Relaxed structures from a DFT study of HCO adsorbed on Hf/N-terminated HfN(100)

They can include metastable forms and reference structures, such as a clean host or a free molecule. Learned potentials proposed many of the starting structures, and made any amorphous part.

A slab (CHHf40N40O), relaxed in rev-vdW-DF2 with the first 40 atoms held:
83
Lattice="10.1277 0 0 0 10.1277 0 0 0 22.5" pbc="T T F"
N 0.01 0 6
Hf 5.074 0 6
N 3.048 1.013 6
Hf 8.112 1.013 6
Hf 1.023 2.026 6
N 6.087 2.026 6
Hf 4.061 3.038 6
N 9.125 3.038 6
N 2.035 4.051 6
Hf 7.099 4.051 6
Hf 0.01 5.064 6
N 5.074 5.064 6
Hf 3.048 6.077 6
N 8.112 6.077 6
N 1.023 7.089 6
Hf 6.087 7.089 6
N 4.061 8.102 6
Hf 9.125 8.102 6
Hf 2.035 9.115 6
N 7.099 9.115 6
Hf 0.01 0 8.265
N 5.074 0 8.265
Hf 3.048 1.013 8.265
N 8.112 1.013 8.265
N 1.023 2.026 8.265
Hf 6.087 2.026 8.265
N 4.061 3.038 8.265
Hf 9.125 3.038 8.265
Hf 2.035 4.051 8.265
N 7.099 4.051 8.265
N 0.01 5.064 8.265
Hf 5.074 5.064 8.265
N 3.048 6.077 8.265
Hf 8.112 6.077 8.265
Hf 1.023 7.089 8.265
N 6.087 7.089 8.265
Hf 4.061 8.102 8.265
N 9.125 8.102 8.265
N 2.035 9.115 8.265
Hf 7.099 9.115 8.265
Hf 8.098 0.994 10.531
Hf 1.021 2.031 10.528
Hf 4.059 3.031 10.524
N 2.031 4.053 10.549
Hf 7.111 4.067 10.528
Hf 10.124 5.072 10.53
Hf 3.05 6.072 10.524
Hf 6.113 7.104 10.523
Hf 9.096 8.098 10.521
Hf 2.036 9.119 10.524
Hf 5.093 10.119 10.531
N 3.053 1.009 10.554
N 6.089 2.03 10.567
N 9.121 3.034 10.566
N 5.081 5.069 10.561
N 8.111 6.081 10.589
N 1.016 7.094 10.56
N 4.07 8.099 10.57
N 7.101 9.11 10.569
N 0.004 10.122 10.572
Hf 0.015 0.003 12.72
Hf 3.045 1.014 12.709
Hf 6.082 2.026 12.716
Hf 9.128 3.038 12.716
Hf 2.037 4.048 12.705
Hf 5.066 5.058 12.703
Hf 1.034 7.085 12.704
N 6.049 7.059 12.724
Hf 4.057 8.105 12.719
N 9.175 8.101 12.723
N 8.114 1.028 12.848
N 7.097 4.048 12.848
N 5.067 0.008 12.851
N 1.019 2.028 12.857
N 4.061 3.034 12.852
N 0.013 5.065 12.851
N 3.055 6.075 12.851
Hf 8.109 6.094 12.888
N 2.033 9.113 12.85
Hf 7.099 9.115 12.912
O 7.844 6.89 14.862
C 7.432 8.125 14.956
H 7.325 8.434 16.024

A slab (CHHf40N40O), relaxed in rev-vdW-DF2 with the first 40 atoms held:
83
Lattice="10.1277 0 0 0 10.1277 0 0 0 22.5" pbc="T T F"
N 0.01 0 6
Hf 5.074 0 6
N 3.048 1.013 6
Hf 8.112 1.013 6
Hf 1.023 2.026 6
N 6.087 2.026 6
Hf 4.061 3.038 6
N 9.125 3.038 6
N 2.035 4.051 6
Hf 7.099 4.051 6
Hf 0.01 5.064 6
N 5.074 5.064 6
Hf 3.048 6.077 6
N 8.112 6.077 6
N 1.023 7.089 6
Hf 6.087 7.089 6
N 4.061 8.102 6
Hf 9.125 8.102 6
Hf 2.035 9.115 6
N 7.099 9.115 6
Hf 0.01 0 8.265
N 5.074 0 8.265
Hf 3.048 1.013 8.265
N 8.112 1.013 8.265
N 1.023 2.026 8.265
Hf 6.087 2.026 8.265
N 4.061 3.038 8.265
Hf 9.125 3.038 8.265
Hf 2.035 4.051 8.265
N 7.099 4.051 8.265
N 0.01 5.064 8.265
Hf 5.074 5.064 8.265
N 3.048 6.077 8.265
Hf 8.112 6.077 8.265
Hf 1.023 7.089 8.265
N 6.087 7.089 8.265
Hf 4.061 8.102 8.265
N 9.125 8.102 8.265
N 2.035 9.115 8.265
Hf 7.099 9.115 8.265
N 3.046 1.017 10.547
Hf 8.104 1.009 10.513
Hf 1.02 2.027 10.514
Hf 4.063 3.044 10.532
N 2.028 4.047 10.545
Hf 7.107 4.072 10.529
Hf 0.002 5.068 10.519
Hf 3.055 6.077 10.534
N 1.014 7.09 10.547
N 4.07 8.101 10.548
Hf 9.104 8.092 10.522
Hf 2.039 9.109 10.53
Hf 5.081 10.119 10.527
N 6.087 2.032 10.556
N 9.127 3.035 10.554
N 5.08 5.073 10.552
N 8.111 6.078 10.606
Hf 6.108 7.104 10.553
N 7.099 9.114 10.573
N 0.007 10.122 10.555
Hf 3.048 1.026 12.706
Hf 6.079 2.035 12.703
Hf 9.126 3.005 12.703
Hf 2.027 4.052 12.703
Hf 5.023 5.003 12.698
Hf 1.035 7.098 12.696
Hf 3.97 8.129 12.693
Hf 0.032 10.127 12.704
N 1.022 2.028 12.845
N 7.091 4.038 12.815
N 6.014 7.097 12.827
N 9.15 8.109 12.767
Hf 7.122 9.186 12.794
N 5.061 10.121 12.834
N 8.117 1.017 12.855
N 4.054 3.025 12.87
N 0.015 5.054 12.858
Hf 8.203 6.013 12.892
N 3.052 6.074 12.863
N 2.015 9.129 12.87
C 6.522 7.525 14.247
O 7.46 6.6 14.696
H 5.643 7.569 14.941
